Relaxed crystal structures

Na6P4O10·4H2O (P-1), relaxed in r2SCAN+rVV10:
{"group": "P-1", "cell": {"a": 5.942, "b": 6.107, "c": 11.309, "alpha": 99.18, "beta": 96.05, "gamma": 117.54}, "sites": [["Na", "2i", 0.0786, 0.1746, 0.3812], ["Na", "2i", 0.273, 0.3051, 0.0792], ["Na", "2i", 0.3327, 0.4933, 0.6473], ["H", "2i", 0.0903, 0.3719, 0.8546], ["H", "2i", 0.2247, 0.8009, 0.0127], ["H", "2i", 0.2375, 0.8889, 0.8873], ["H", "2i", 0.2496, 0.2298, 0.8256], ["P", "2i", 0.342, 0.8333, 0.429], ["P", "2i", 0.4064, 0.9242, 0.2506], ["O", "2i", 0.0815, 0.8154, 0.4423], ["O", "2i", 0.183, 0.9023, 0.9655], ["O", "2i", 0.2365, 0.6757, 0.1543], ["O", "2i", 0.2674, 0.3968, 0.8587], ["O", "2i", 0.3028, 0.9706, 0.7459], ["O", "2i", 0.3243, 0.1257, 0.2459], ["O", "2i", 0.3724, 0.6043, 0.443]]}

Mg3(PO4)2·8H2O (C2/m), relaxed in r2SCAN+rVV10:
{"group": "C2/m", "cell": {"a": 9.964, "b": 13.008, "c": 4.628, "beta": 104.97}, "sites": [["Mg", "2a", 0, 0, 0], ["Mg", "4g", 0, 0.3874, 0], ["P", "4i", 0.3143, 0, 0.3849], ["O", "4i", 0.1566, 0, 0.3759], ["O", "4i", 0.3961, 0, 0.7155], ["O", "8j", 0.3443, 0.0988, 0.2284], ["O", "8j", 0.0998, 0.115, 0.8089], ["O", "8j", 0.3995, 0.227, 0.7179], ["H", "8j", 0.1261, 0.0824, 0.6376], ["H", "8j", 0.1895, 0.1285, 0.9572], ["H", "8j", 0.3711, 0.1991, 0.5137], ["H", "8j", 0.4619, 0.2848, 0.7175]]}

Mg2P2O6·10H2O (P-1), relaxed in r2SCAN+rVV10:
{"group": "P-1", "cell": {"a": 7.268, "b": 5.933, "c": 10.165, "alpha": 75.5, "beta": 87.53, "gamma": 56.99}, "sites": [["Mg", "1d", 0.5, 0, 0], ["Mg", "1f", 0.5, 0, 0.5], ["P", "2i", 0.0586, 0.9596, 0.1071], ["O", "2i", 0.2561, 0.9837, 0.1095], ["O", "2i", 0.8639, 0.1709, 0.169], ["O", "2i", 0.1186, 0.662, 0.1777], ["O", "2i", 0.4693, 0.2757, 0.0922], ["O", "2i", 0.7547, 0.6703, 0.1577], ["O", "2i", 0.5022, 0.801, 0.3551], ["O", "2i", 0.1906, 0.3536, 0.4246], ["O", "2i", 0.6529, 0.1904, 0.3932], ["H", "2i", 0.5983, 0.2781, 0.112], ["H", "2i", 0.3394, 0.4199, 0.1252], ["H", "2i", 0.8933, 0.6656, 0.1598], ["H", "2i", 0.8014, 0.4795, 0.1539], ["H", "2i", 0.3745, 0.8982, 0.2852], ["H", "2i", 0.6214, 0.7464, 0.2942], ["H", "2i", 0.1625, 0.4825, 0.3317], ["H", "2i", 0.0637, 0.3417, 0.4367], ["H", "2i", 0.5961, 0.3804, 0.3949], ["H", "2i", 0.7383, 0.1599, 0.314]]}

Mg2P2O6·10H2O (Cm), relaxed in r2SCAN+rVV10:
{"group": "Cm", "cell": {"a": 11.847, "b": 13.451, "c": 5.099, "beta": 127.38}, "sites": [["Mg", "4b", -0.0018, 0.2066, -0.0359], ["P", "2a", 0.1139, 0, 0.1436], ["P", "2a", 0.8833, 0, 0.7869], ["O", "4b", 0.144, 0.0981, 0.3307], ["O", "4b", 0.8515, 0.0979, 0.5975], ["O", "2a", 0.1815, 0, 0.9657], ["O", "2a", 0.8175, 0, -0.0313], ["O", "4b", 0.1249, 0.1957, 0.8246], ["O", "4b", 0.871, 0.1966, 0.1036], ["O", "4b", 0.104, 0.3178, 0.3229], ["O", "4b", 0.8928, 0.3195, 0.6087], ["O", "2a", 0.0649, 0.5, 0.8298], ["O", "2a", 0.9516, 0.5, 0.1851], ["H", "4b", 0.1464, 0.1268, 0.8056], ["H", "4b", 0.8517, 0.1278, 0.1287], ["H", "4b", 0.1259, 0.2354, 0.6671], ["H", "4b", 0.8692, 0.2372, 0.2584], ["H", "4b", 0.1998, 0.3485, 0.4272], ["H", "4b", 0.7968, 0.3501, 0.5054], ["H", "4b", 0.0408, 0.374, 0.2672], ["H", "4b", 0.9561, 0.3758, 0.67], ["H", "2a", 0.167, 0.5, 0.9204], ["H", "2a", 0.8469, 0.5, 0.0659], ["H", "2a", 0.0559, 0.5, 1.0068], ["H", "2a", 0.9878, 0.5, 0.416]]}

Ni2P2O6·10H2O (Cm), relaxed in r2SCAN+rVV10:
{"group": "Cm", "cell": {"a": 11.825, "b": 13.34, "c": 5.03, "beta": 127.65}, "sites": [["Ni", "4b", -0.0016, 0.2042, -0.035], ["P", "2a", 0.114, 0, 0.1528], ["P", "2a", 0.8835, 0, 0.7789], ["O", "4b", 0.1439, 0.0983, 0.3473], ["O", "4b", 0.8522, 0.0981, 0.5823], ["O", "2a", 0.1835, 0, 0.978], ["O", "2a", 0.8148, 0, -0.0444], ["O", "4b", 0.1284, 0.1964, 0.8383], ["O", "4b", 0.8684, 0.1971, 0.0925], ["O", "4b", 0.1053, 0.3154, 0.33], ["O", "4b", 0.892, 0.3172, 0.6031], ["O", "2a", 0.0645, 0.5, 0.8308], ["O", "2a", 0.9513, 0.5, 0.1791], ["H", "4b", 0.144, 0.1267, 0.8046], ["H", "4b", 0.8546, 0.1277, 0.1319], ["H", "4b", 0.1227, 0.2376, 0.6707], ["H", "4b", 0.8734, 0.2392, 0.2575], ["H", "4b", 0.2009, 0.3452, 0.4229], ["H", "4b", 0.7963, 0.3468, 0.5108], ["H", "4b", 0.0415, 0.3726, 0.2631], ["H", "4b", 0.9558, 0.3744, 0.6741], ["H", "2a", 0.1669, 0.5, 0.9229], ["H", "2a", 0.8463, 0.5, 0.0602], ["H", "2a", 0.0549, 0.5, 0.0091], ["H", "2a", 0.9886, 0.5, 0.4145]]}
